Relaxed structures: P63/mmc MgMoN2(10-12) on Fd-3m Ge(100)

2 cells of MgMoN2(10-12) on 4 of Ge(100), with [1-210] along [001]; the film is strained by −2.7% and −2.9% in the plane and +1.6% along its normal. The learned potential PET-MAD placed the film on the substrate, for up to three pairs of terminations. DFT then relaxed up to 6 Å on each side of the interface, with the rest of the substrate held and the rest of the film rigid, and the same atoms of each slab alone.

The interface (64 Ge, 8 H, 40 Mg, 40 Mo and 80 N atoms), relaxed in r2SCAN+rVV10:
232
Lattice="4.0008 4.0008 0 -8.0016 8.0016 0 0 0 60.48" pbc="T T F"
H -1.188 2.007 7.11
H 1.194 2.016 7.105
H -5.189 6.008 7.11
H -2.807 6.016 7.105
H -1.188 6.008 7.11
H 1.194 6.016 7.105
H -5.189 10.009 7.11
H -2.807 10.017 7.105
Ge 0.005 2.009 8.049
Ge -3.996 6.01 8.049
Ge 0.005 6.01 8.049
Ge -3.996 10.011 8.049
Ge 0.003 0.008 9.427
Ge -3.997 4.009 9.427
Ge 0.003 4.009 9.427
Ge -3.997 8.01 9.427
Ge -1.997 4.005 10.836
Ge 2.004 4.005 10.836
Ge -5.998 8.006 10.836
Ge -1.997 8.006 10.836
Ge -2 2.005 12.257
Ge 2.001 2.005 12.257
Ge -6 6.005 12.257
Ge -2 6.005 12.257
Ge 0 2 13.673
Ge -4.001 6.001 13.673
Ge 0 6.001 13.673
Ge -4.001 10.002 13.673
Ge 0 0 15.088
Ge -4.001 4.001 15.088
Ge 0 4.001 15.088
Ge -4.001 8.002 15.088
Ge -2 4.001 16.502
Ge 2 4.001 16.502
Ge -6.001 8.002 16.502
Ge -2 8.002 16.502
Ge -2 2 17.917
Ge 2 2 17.917
Ge -6.001 6.001 17.917
Ge -2 6.001 17.917
Ge 0 2 19.331
Ge -4.001 6.001 19.331
Ge 0 6.001 19.331
Ge -4.001 10.002 19.331
Ge 0 0 20.746
Ge -4.001 4.001 20.746
Ge 0 4.001 20.746
Ge -4.001 8.002 20.746
Ge -2 4.001 22.16
Ge 2 4.001 22.16
Ge -6.001 8.002 22.16
Ge -2 8.002 22.16
Ge -2 2 23.575
Ge 2 2 23.575
Ge -6.001 6.001 23.575
Ge -2 6.001 23.575
Ge -4.003 6.042 24.95
Ge -0.008 2.009 24.968
Ge 0.026 5.964 25.002
Ge -4.018 9.999 25.035
Ge -3.875 4.041 26.297
Ge -0.038 3.948 26.444
Ge 3.872 4.053 26.413
Ge -4.076 7.971 26.463
Ge -1.89 7.844 27.587
Ge -1.988 4.128 27.93
Ge 1.897 4.097 27.923
Ge -6.189 8.022 27.869
Ge -1.88 9.834 28.978
Ge -5.381 10.04 29.036
Ge -1.33 6.132 29.263
Ge 1.245 6.17 29.266
N -4.625 6.55 30.117
N -2.645 8.686 30.214
Mo -5.909 7.837 31.013
Mo -3.907 9.905 31.088
N -6.036 9.965 31.057
Mg -0.08 2.022 31.21
N 1.824 6.094 31.154
Mg -3.044 7.004 31.247
N -3.972 11.955 31.222
Mg 1.921 4.015 31.279
Mg -0.973 8.947 31.384
N -0.177 4.091 31.502
Mo -0.23 6.118 31.833
Mo -2.144 4.125 31.889
N -4.386 8.328 32.331
N -6.362 6.365 32.384
N -3.47 5.453 32.746
N -1.514 7.432 32.742
Mo -5.712 9.662 33.284
Mo -3.699 11.668 33.309
N 0.232 1.72 33.487
N 2.235 3.721 33.481
Mg 0.19 3.764 33.655
Mg 2.197 5.752 33.708
Mg -4.801 6.778 33.677
Mg -2.82 8.771 33.672
N -1.886 3.805 33.864
N 0.143 5.831 33.858
Mo -1.943 5.899 34.084
Mo 0.046 7.9 34.074
N -6.135 8.105 34.623
N -4.145 10.091 34.616
N -3.257 7.213 35.053
N -1.258 9.213 35.051
Mo 0.554 1.404 35.603
Mo 2.552 3.401 35.6
N 0.491 3.463 35.813
N 2.493 5.461 35.819
Mg -1.571 3.525 35.986
Mg 0.429 5.525 35.986
Mg -4.574 8.524 35.986
Mg -2.573 10.525 35.986
N -1.638 5.595 36.168
N 0.362 7.596 36.168
Mo -3.698 5.652 36.372
Mo -1.698 7.652 36.372
N -5.886 9.841 36.928
N -3.885 11.842 36.928
N -5.01 6.958 37.35
N -3.009 8.958 37.35
Mo 0.807 3.147 37.908
Mo 2.807 5.147 37.908
N -1.252 3.205 38.112
N 0.748 5.205 38.112
Mg -1.318 5.272 38.292
Mg 0.683 7.272 38.292
Mg -6.321 8.271 38.293
Mg -4.321 10.272 38.293
N -3.386 5.342 38.474
N -1.385 7.343 38.474
Mo -3.445 7.399 38.679
Mo -1.445 9.399 38.679
N 0.369 1.587 39.235
N 2.369 3.587 39.235
N -4.757 8.705 39.656
N -2.756 10.706 39.656
Mo -0.941 2.894 40.214
Mo 1.06 4.894 40.214
N -0.999 4.952 40.419
N 1.001 6.952 40.419
Mg 1.934 2.017 40.599
Mg 3.934 4.018 40.599
Mg -3.065 5.019 40.599
Mg -1.065 7.019 40.599
N -3.133 7.089 40.78
N -1.132 9.09 40.78
Mo -5.193 7.146 40.985
Mo -3.192 9.146 40.985
N 0.622 3.334 41.541
N 2.622 5.334 41.541
N -6.504 8.452 41.963
N -4.503 10.452 41.963
Mo -0.688 4.641 42.521
Mo 1.313 6.641 42.521
N -2.747 4.699 42.725
N -0.746 6.699 42.725
Mg 0.186 1.764 42.905
Mg 2.187 3.764 42.905
Mg -2.812 6.766 42.905
Mg -0.812 8.767 42.905
N -4.88 6.836 43.087
N -2.88 8.837 43.087
Mo -4.94 8.893 43.291
Mo -2.939 10.894 43.291
N -1.126 3.081 43.848
N 0.875 5.081 43.848
N 1.751 2.198 44.269
N 3.751 4.198 44.269
Mo -2.435 4.388 44.827
Mo -0.434 6.388 44.827
N -2.494 6.446 45.031
N -0.493 8.447 45.031
Mg 0.439 3.511 45.212
Mg 2.44 5.512 45.212
Mg -4.56 6.513 45.211
Mg -2.559 8.514 45.211
N -4.627 8.584 45.393
N -2.627 10.584 45.393
Mo -6.687 8.64 45.597
Mo -4.687 10.641 45.597
N -0.873 4.828 46.154
N 1.128 6.829 46.154
N 0.003 1.945 46.575
N 2.004 3.945 46.575
Mo -2.182 6.135 47.133
Mo -0.181 8.136 47.133
N -4.241 6.193 47.338
N -2.24 8.194 47.338
Mg -1.308 3.259 47.518
Mg 0.692 5.259 47.518
Mg -4.306 8.261 47.518
Mg -2.306 10.261 47.518
N -6.374 8.331 47.699
N -4.374 10.331 47.699
Mo 1.567 2.385 47.898
Mo 3.567 4.386 47.898
N -2.62 4.573 48.444
N -0.62 6.574 48.444
N 0.26 3.693 48.843
N 2.26 5.693 48.843
Mo -3.921 5.872 49.442
Mo -1.921 7.872 49.442
N -3.996 7.951 49.638
N -1.996 9.952 49.638
Mg -1.083 5.038 49.809
Mg 0.917 7.038 49.809
Mg -6.08 8.038 49.817
Mg -4.079 10.039 49.817
N 1.88 2.077 49.996
N 3.88 4.077 49.996
Mo -0.17 2.125 50.138
Mo 1.831 4.125 50.138
N -2.398 6.351 50.822
N -0.397 8.351 50.822
N -1.502 3.455 51.067
N 0.498 5.455 51.067
Mo -3.764 7.721 51.593
Mo -1.764 9.721 51.593
N -5.74 7.698 52.049
N -3.74 9.698 52.049
Mg -5.849 9.808 52.241
Mg -3.849 11.809 52.241
Mg -2.829 4.785 52.319
Mg -0.828 6.785 52.319
N 0.069 1.887 52.41
N 2.07 3.888 52.41
Mo -0.007 3.963 52.403
Mo 1.993 5.963 52.403
N -1.022 4.975 53.416
N 0.978 6.975 53.416

The strained slab of P63/mmc MgMoN2(10-12) alone (40 Mg, 40 Mo and 80 N atoms), relaxed in r2SCAN+rVV10:
160
Lattice="4.0008 4.0008 0 -8.0016 8.0016 0 0 0 38.4" pbc="T T F"
N -4.841 6.799 7.529
N -2.84 8.799 7.529
Mg -3 6.959 8.601
Mo -5.851 7.811 8.554
Mg -0.999 8.96 8.6
Mo -3.85 9.811 8.554
N -5.923 9.884 8.556
N -3.923 11.884 8.556
Mg -0.015 1.976 8.691
Mg 1.985 3.976 8.691
N -0.118 4.079 8.908
N 1.882 6.079 8.908
Mo -2.112 4.072 9.315
Mo -0.112 6.072 9.315
N -4.353 8.313 9.865
N -2.352 10.313 9.865
N -3.478 5.437 10.138
N -1.477 7.438 10.138
Mo -5.696 9.656 10.79
Mo -3.696 11.656 10.79
N 0.254 1.706 10.959
N 2.254 3.706 10.959
Mg 0.213 3.747 11.106
Mg 2.213 5.748 11.106
Mg -4.78 6.739 11.132
Mg -2.779 8.74 11.132
N -1.865 3.825 11.297
N 0.136 5.825 11.297
Mo -1.941 5.901 11.503
Mo 0.06 7.901 11.503
N -6.129 8.088 12.097
N -4.129 10.089 12.097
N -3.246 7.206 12.504
N -1.246 9.207 12.504
Mo 0.565 1.395 13.057
Mo 2.565 3.396 13.057
N 0.505 3.455 13.267
N 2.505 5.456 13.267
Mg -1.558 3.518 13.434
Mg 0.443 5.518 13.434
Mg -4.561 8.517 13.434
Mg -2.56 10.518 13.434
N -1.625 5.588 13.616
N 0.375 7.588 13.616
Mo -3.685 5.645 13.82
Mo -1.685 7.645 13.82
N -5.872 9.834 14.377
N -3.872 11.835 14.377
N -4.997 6.951 14.798
N -2.996 8.951 14.798
Mo 0.82 3.14 15.356
Mo 2.82 5.14 15.356
N -1.239 3.198 15.56
N 0.761 5.198 15.56
Mg -1.305 5.265 15.74
Mg 0.696 7.266 15.74
Mg -6.308 8.264 15.741
Mg -4.308 10.265 15.741
N -3.373 5.335 15.922
N -1.372 7.335 15.922
Mo -3.432 7.392 16.127
Mo -1.432 9.393 16.127
N 0.382 1.58 16.683
N 2.382 3.58 16.683
N -4.744 8.698 17.104
N -2.743 10.698 17.104
Mo -0.927 2.887 17.662
Mo 1.073 4.887 17.662
N -0.986 4.945 17.867
N 1.014 6.945 17.867
Mg 1.947 2.01 18.047
Mg 3.947 4.011 18.047
Mg -3.052 5.012 18.047
Mg -1.052 7.013 18.047
N -3.12 7.082 18.228
N -1.119 9.083 18.228
Mo -5.18 7.139 18.433
Mo -3.179 9.139 18.433
N 0.635 3.327 18.989
N 2.635 5.327 18.989
N -6.491 8.445 19.411
N -4.49 10.445 19.411
Mo -0.674 4.634 19.969
Mo 1.326 6.634 19.969
N -2.733 4.692 20.173
N -0.733 6.692 20.173
Mg 0.199 1.757 20.353
Mg 2.2 3.758 20.353
Mg -2.799 6.759 20.353
Mg -0.799 8.76 20.353
N -4.867 6.829 20.535
N -2.867 8.83 20.535
Mo -4.926 8.886 20.739
Mo -2.926 10.887 20.739
N -1.113 3.074 21.296
N 0.888 5.074 21.296
N 1.764 2.191 21.717
N 3.764 4.191 21.717
Mo -2.422 4.381 22.275
Mo -0.421 6.381 22.275
N -2.48 6.439 22.479
N -0.48 8.44 22.479
Mg 0.452 3.505 22.66
Mg 2.453 5.505 22.66
Mg -4.546 6.506 22.659
Mg -2.546 8.507 22.659
N -4.614 8.577 22.841
N -2.614 10.577 22.841
Mo -6.674 8.633 23.046
Mo -4.673 10.634 23.046
N -0.86 4.821 23.602
N 1.141 6.822 23.602
N 0.016 1.938 24.023
N 2.017 3.938 24.023
Mo -2.169 6.128 24.581
Mo -0.168 8.129 24.581
N -4.228 6.186 24.786
N -2.227 8.187 24.786
Mg -1.295 3.252 24.966
Mg 0.705 5.252 24.966
Mg -4.293 8.254 24.966
Mg -2.293 10.254 24.966
N -6.361 8.324 25.147
N -4.361 10.324 25.147
Mo 1.58 2.378 25.346
Mo 3.58 4.379 25.346
N -2.607 4.566 25.892
N -0.607 6.567 25.892
N 0.273 3.686 26.291
N 2.273 5.686 26.291
Mo -3.908 5.865 26.89
Mo -1.908 7.865 26.89
N -3.983 7.944 27.086
N -1.982 9.945 27.086
Mg -1.07 5.031 27.257
Mg 0.93 7.031 27.257
Mg -6.066 8.031 27.265
Mg -4.066 10.031 27.265
N 1.893 2.07 27.444
N 3.893 4.07 27.444
Mo -0.157 2.118 27.586
Mo 1.844 4.118 27.586
N -2.384 6.344 28.27
N -0.384 8.344 28.27
N -1.489 3.448 28.515
N 0.511 5.449 28.515
Mo -3.751 7.714 29.041
Mo -1.75 9.714 29.041
N -5.727 7.691 29.497
N -3.727 9.691 29.497
Mg -5.836 9.801 29.689
Mg -3.836 11.802 29.689
Mg -2.816 4.777 29.767
Mg -0.815 6.778 29.767
N 0.082 1.88 29.858
N 2.083 3.881 29.858
Mo 0.006 3.956 29.852
Mo 2.006 5.956 29.852
N -1.009 4.968 30.864
N 0.992 6.968 30.864
